Relaxed structures: Fm-3m Ag(110) on R-3c RhF3(10-14)

3 cells of Ag(110) on 1 of RhF3(10-14), with [1-1-2] along [1-210]; the film is strained by +1.6% and −3.3% in the plane and +1.4% along its normal. The learned potential PET-MAD placed the film on the substrate, for up to three pairs of terminations. DFT then relaxed up to 6 Å on each side of the interface, with the rest of the substrate held and the rest of the film rigid, and the same atoms of each slab alone.

The interface (Ag24F54Rh18), relaxed in r2SCAN+rVV10:
96
Lattice="4.8371 0 0 0 7.1814 0 0 0 48" pbc="T T F"
F 3.458 3.339 6.676
F 1.373 6.931 6.676
F 3.995 0.888 7.675
F 0.84 4.48 7.683
Rh 4.827 2.695 7.782
Rh 0.005 6.284 7.782
F 1.623 1.928 8.692
F 3.208 5.518 8.69
F 4.05 3.053 9.545
F 0.783 6.637 9.547
F 3.25 0.527 10.424
Rh 2.425 2.324 10.435
F 1.585 4.117 10.425
Rh 2.41 5.914 10.435
F 0.801 1.615 11.316
F 4.035 5.208 11.316
F 3.21 2.725 12.223
F 1.627 6.316 12.223
F 4.001 0.201 13.084
Rh 0 1.996 13.084
F 0.836 3.792 13.084
Rh 0 5.587 13.084
F 1.627 1.267 13.946
F 3.21 4.858 13.946
F 4.046 2.393 14.856
F 0.791 5.983 14.856
Rh 2.419 1.663 15.718
F 1.583 3.459 15.718
Rh 2.419 5.254 15.718
F 3.254 7.05 15.718
F 0.791 0.934 16.579
F 4.046 4.525 16.579
F 3.21 2.06 17.489
F 1.627 5.651 17.489
Rh 0 1.331 18.351
F 0.836 3.126 18.351
Rh 0 4.922 18.351
F 4.001 6.717 18.351
F 1.627 0.602 19.212
F 3.21 4.192 19.212
F 4.046 1.727 20.122
F 0.791 5.318 20.122
Rh 2.419 0.998 20.984
F 1.583 2.793 20.984
Rh 2.419 4.589 20.984
F 3.254 6.384 20.984
F 0.791 0.269 21.845
F 4.046 3.86 21.845
F 3.21 1.395 22.755
F 1.627 4.985 22.755
Rh 0 0.665 23.617
F 0.836 2.461 23.617
Rh 0 4.256 23.617
F 4.001 6.052 23.617
F 3.21 3.527 24.478
F 1.627 7.118 24.478
F 4.046 1.051 25.386
F 0.791 4.642 25.382
F 1.588 2.106 26.236
Rh 2.423 0.311 26.255
Rh 2.416 3.904 26.25
F 3.256 5.697 26.286
F 4.02 3.194 27.094
F 0.823 6.745 27.091
F 3.208 0.698 28.041
F 1.641 4.278 28.041
F 0.872 1.757 28.825
Rh 0.012 3.562 28.947
Rh 4.83 7.15 28.941
F 3.97 5.347 29.058
F 3.235 2.895 29.906
F 1.569 6.38 29.877
Ag 1.656 4.239 31.029
Ag 0.15 1.846 31.228
Ag 3.379 6.787 31.19
Ag 4.154 4.313 32.523
Ag 2.533 1.926 32.625
Ag 0.919 6.674 32.59
Ag 1.748 4.309 33.988
Ag 3.331 6.684 34.041
Ag 0.118 1.912 34.073
Ag 2.539 1.915 35.519
Ag 4.161 4.307 35.481
Ag 0.926 6.682 35.505
Ag 0.123 1.908 36.959
Ag 1.736 4.302 36.959
Ag 3.348 6.695 36.959
Ag 2.541 1.912 38.407
Ag 4.153 4.306 38.407
Ag 0.928 6.7 38.407
Ag 0.121 1.909 39.91
Ag 1.733 4.303 39.91
Ag 3.345 6.696 39.91
Ag 2.538 1.91 41.269
Ag 4.15 4.304 41.269
Ag 0.925 6.698 41.269

The strained slab of Fm-3m Ag(110) alone (Ag24), relaxed in r2SCAN+rVV10:
24
Lattice="4.8371 0 0 0 7.1814 0 0 0 24" pbc="T T F"
Ag 0.121 1.915 6.957
Ag 1.735 4.307 6.956
Ag 3.344 6.704 6.954
Ag 2.54 1.912 8.318
Ag 4.155 4.309 8.316
Ag 0.926 6.7 8.314
Ag 0.123 1.915 9.826
Ag 1.737 4.307 9.824
Ag 3.346 6.703 9.824
Ag 2.542 1.914 11.272
Ag 4.155 4.308 11.269
Ag 0.929 6.7 11.27
Ag 0.123 1.912 12.736
Ag 1.735 4.306 12.736
Ag 3.348 6.7 12.736
Ag 2.54 1.917 14.184
Ag 4.153 4.311 14.184
Ag 0.928 6.704 14.184
Ag 0.12 1.913 15.687
Ag 1.733 4.307 15.687
Ag 3.345 6.701 15.687
Ag 2.537 1.915 17.046
Ag 4.149 4.308 17.046
Ag 0.925 6.702 17.046

The interface (Ag24F54Rh18), relaxed in r2SCAN+rVV10:
96
Lattice="4.8371 0 0 0 7.1814 0 0 0 50.4" pbc="T T F"
F 0.694 2.489 7.488
F 1.481 6.884 8.203
F 4.023 0.888 9.139
Rh 0.029 2.668 9.215
F 0.854 4.483 9.158
Rh 0.046 6.296 9.243
F 1.658 2.009 10.088
F 3.222 5.536 10.134
F 4.034 3.061 11.034
F 0.796 6.673 11.009
F 3.247 0.551 11.865
Rh 2.417 2.352 11.899
F 1.585 4.142 11.897
Rh 2.419 5.931 11.886
F 0.792 1.61 12.764
F 4.041 5.216 12.763
F 3.21 2.725 13.672
F 1.627 6.316 13.672
F 4.001 0.201 14.534
Rh 0 1.996 14.534
F 0.836 3.792 14.534
Rh 0 5.587 14.534
F 1.627 1.267 15.395
F 3.21 4.858 15.395
F 4.046 2.393 16.305
F 0.791 5.983 16.305
Rh 2.419 1.663 17.167
F 1.583 3.459 17.167
Rh 2.419 5.254 17.167
F 3.254 7.05 17.167
F 0.791 0.934 18.029
F 4.046 4.525 18.029
F 3.21 2.06 18.938
F 1.627 5.651 18.938
Rh 0 1.331 19.8
F 0.836 3.126 19.8
Rh 0 4.922 19.8
F 4.001 6.717 19.8
F 1.627 0.602 20.662
F 3.21 4.192 20.662
F 4.046 1.727 21.571
F 0.791 5.318 21.571
Rh 2.419 0.998 22.433
F 1.583 2.793 22.433
Rh 2.419 4.589 22.433
F 3.254 6.384 22.433
F 0.791 0.269 23.295
F 4.046 3.86 23.295
F 3.21 1.395 24.204
F 1.627 4.985 24.204
Rh 0 0.665 25.066
F 0.836 2.461 25.066
Rh 0 4.256 25.066
F 4.001 6.052 25.066
F 3.21 3.527 25.928
F 1.627 7.118 25.928
F 4.036 1.063 26.832
F 0.788 4.642 26.836
Rh 2.402 0.327 27.691
F 1.574 2.128 27.699
Rh 2.414 3.928 27.715
F 3.25 5.72 27.732
F 0.818 6.758 28.556
F 3.995 3.223 28.659
F 3.164 0.732 29.471
F 1.672 4.298 29.499
F 0.85 1.852 30.31
Rh 4.811 0.071 30.395
Rh 4.766 3.608 30.458
F 3.937 5.439 30.541
F 1.577 6.762 31.47
Ag 2.802 2.151 31.631
F 0.94 3.834 32.174
Ag 2.913 5.241 32.707
Ag 4.539 0.514 32.958
Ag 3.747 2.94 34.118
Ag 0.502 5.296 34.207
Ag 2.147 0.536 34.251
Ag 1.325 2.912 35.613
Ag 2.93 5.294 35.613
Ag 4.579 0.533 35.713
Ag 2.151 0.519 37.144
Ag 3.748 2.925 37.085
Ag 0.53 5.295 37.112
Ag 4.561 0.519 38.57
Ag 1.336 2.913 38.57
Ag 2.949 5.307 38.57
Ag 2.142 0.523 40.019
Ag 3.754 2.917 40.019
Ag 0.529 5.311 40.019
Ag 4.559 0.52 41.522
Ag 1.334 2.914 41.522
Ag 2.946 5.308 41.522
Ag 2.138 0.521 42.88
Ag 3.751 2.915 42.88
Ag 0.526 5.309 42.88

The interface (Ag24F54Rh18), relaxed in r2SCAN+rVV10:
96
Lattice="4.8371 0 0 0 7.1814 0 0 0 50.4" pbc="T T F"
F 0.785 2.162 7.461
F 4.013 5.749 7.471
F 3.984 0.779 9.06
Rh 0.007 2.562 9.104
F 0.839 4.372 9.057
Rh 4.819 6.154 9.101
F 1.643 1.957 10
F 3.193 5.538 10.004
F 3.989 3.077 10.883
F 0.849 6.67 10.878
F 3.252 0.557 11.787
Rh 2.408 2.35 11.796
F 1.583 4.148 11.783
Rh 2.428 5.941 11.796
F 0.787 1.609 12.661
F 4.048 5.204 12.662
F 3.21 2.725 13.566
F 1.627 6.316 13.566
F 4.001 0.201 14.428
Rh 0 1.996 14.428
F 0.836 3.792 14.428
Rh 0 5.587 14.428
F 1.627 1.267 15.29
F 3.21 4.858 15.29
F 4.046 2.393 16.199
F 0.791 5.983 16.199
Rh 2.419 1.663 17.061
F 1.583 3.459 17.061
Rh 2.419 5.254 17.061
F 3.254 7.05 17.061
F 0.791 0.934 17.923
F 4.046 4.525 17.923
F 3.21 2.06 18.832
F 1.627 5.651 18.832
Rh 0 1.331 19.694
F 0.836 3.126 19.694
Rh 0 4.922 19.694
F 4.001 6.717 19.694
F 1.627 0.602 20.556
F 3.21 4.192 20.556
F 4.046 1.727 21.465
F 0.791 5.318 21.465
Rh 2.419 0.998 22.327
F 1.583 2.793 22.327
Rh 2.419 4.589 22.327
F 3.254 6.384 22.327
F 0.791 0.269 23.189
F 4.046 3.86 23.189
F 3.21 1.395 24.099
F 1.627 4.985 24.099
Rh 0 0.665 24.96
F 0.836 2.461 24.96
Rh 0 4.256 24.96
F 4.001 6.052 24.96
F 3.21 3.527 25.822
F 1.627 7.118 25.822
F 4.039 1.065 26.725
F 0.801 4.65 26.725
Rh 2.414 0.352 27.602
F 1.581 2.153 27.614
Rh 2.432 3.947 27.605
F 3.269 5.744 27.614
F 3.975 3.237 28.618
F 0.886 6.791 28.624
F 3.167 0.787 29.328
F 1.702 4.375 29.341
Rh 0.021 0.173 30.332
Rh 0.019 3.728 30.344
F 0.916 1.954 30.365
F 3.978 5.547 30.412
F 3.663 0.848 31.799
F 1.288 4.163 31.832
Ag 3.256 3.174 32.634
Ag 1.505 0.665 32.729
Ag 4.656 5.642 32.879
Ag 0.738 3.113 34.186
Ag 3.951 0.785 34.287
Ag 2.293 5.549 34.26
Ag 3.134 3.167 35.623
Ag 1.53 0.769 35.673
Ag 4.73 5.541 35.705
Ag 0.713 3.154 37.121
Ag 3.936 0.776 37.159
Ag 2.318 5.545 37.159
Ag 1.517 0.763 38.599
Ag 3.13 3.157 38.599
Ag 4.742 5.551 38.599
Ag 3.935 0.767 40.047
Ag 0.71 3.161 40.047
Ag 2.323 5.555 40.047
Ag 1.515 0.764 41.55
Ag 3.127 3.158 41.55
Ag 4.74 5.552 41.55
Ag 3.932 0.765 42.909
Ag 0.707 3.159 42.909
Ag 2.319 5.553 42.909
